Crystal record: Tl3SeO3F3 (R3m)

This crystal was built from Tl3TeO3F3 (R3; itself a constructed crystal) by replacing Te by Se.

Method
r2SCAN: meta-GGA DFT (VASP), gave the structure
HSE06: hybrid DFT (VASP), relaxed for itself
PBEsol: plane-wave DFT (VASP), relaxed for itself

Computing times, on virtual CPUs of a shared Intel Xeon server
Method | k-points | One run
r2SCAN (VASP) | 5×5×5 | 5.2 min on 2 CPUs
PBEsol (VASP) | 5×5×5 | 4 min on 1 CPU
mBJ (VASP) | 5×5×5 | 5.1 min on 1 CPU
HSE06 (VASP) | 2×2×2 | 7 min on 2 CPUs
revPBE0 (VASP) | 3×3×3 | 3.4 min on 12 CPUs
One run is the wall time to compute the 10-atom cell from scratch, at fixed geometry with those k-points, plus any analysis of its bands, orbitals and charges, which differs between methods. Semilocal runs correct the energies, forces and stresses of HSE06 (VASP) for a coarse k-mesh, and a single run's time leaves them out.

Spin-orbit coupling is left out of the properties listed below, though the crystal holds Tl. Optical values are for the mean permittivity over polarisations, from direct transitions, broadened by 0.1 eV or more, and lack excitons, local fields and phonons. They have a k-mesh of their own (8×8×8), which can leave them a few per cent off. For HSE06 they come from its own bands, often on a coarser mesh. The onset of absorption is not the band gap. In tests on known crystals, it was typically 23% too low in PBEsol and 8% too low in r2SCAN, but 9% too high with the hybrid HSE06. In tests on transparent crystals, the index at 589 nm was typically 11% too high in PBEsol and 6% too high in r2SCAN, and 3 or 4% off with the hybrid HSE06. The HSE06 k-mesh is coarse, which can put its gap about 0.1 eV off.

Structure
The crystal is trigonal (R3m). Its primitive cell in extended XYZ format, in Å:
10
Lattice="3.0005 1.7324 5.6099 -3.0005 1.7324 5.6099 0 -3.4647 5.6099" pbc="T T T"
O 0 -1.53 3.703
O -1.325 0.765 3.703
O 1.325 0.765 3.703
F 1.239 -0.715 5.773
F -1.239 -0.715 5.773
F 0 1.43 5.773
Se 0 0 4.415
Tl 0 0 0.095
Tl 0 0 13.119
Tl 0 0 8.924

Properties
Property | r2SCAN | HSE06 | PBEsol
Band gap (eV) | 2.08 | 3.42 | 1.39
Formation energy (eV/atom) | −1.296 | −1.173 | −1.187
Volume per atom (Å³) | 17.50 | 18.31 | 17.22
Onset of strong absorption (10 per μm), in eV | 2.42 | 3.84 | 1.75
Reflectance at 589 nm (%) | 18.7 | 10.6 | 26.4
Refractive index at 589 nm | 2.52 | 1.96 | 2.51

In r2SCAN the gap is indirect; the valence edge is mainly O p and Tl s; the conduction edge is mainly O p, F p and Se s. LDA in the program GPAW disagrees on the volume per atom, giving 15.89 Å³.

Stability
At 0 K, the machine-learned potential SevenNet-0 finds it unstable, with imaginary vibration at the zone centre (down to 66i cm⁻¹).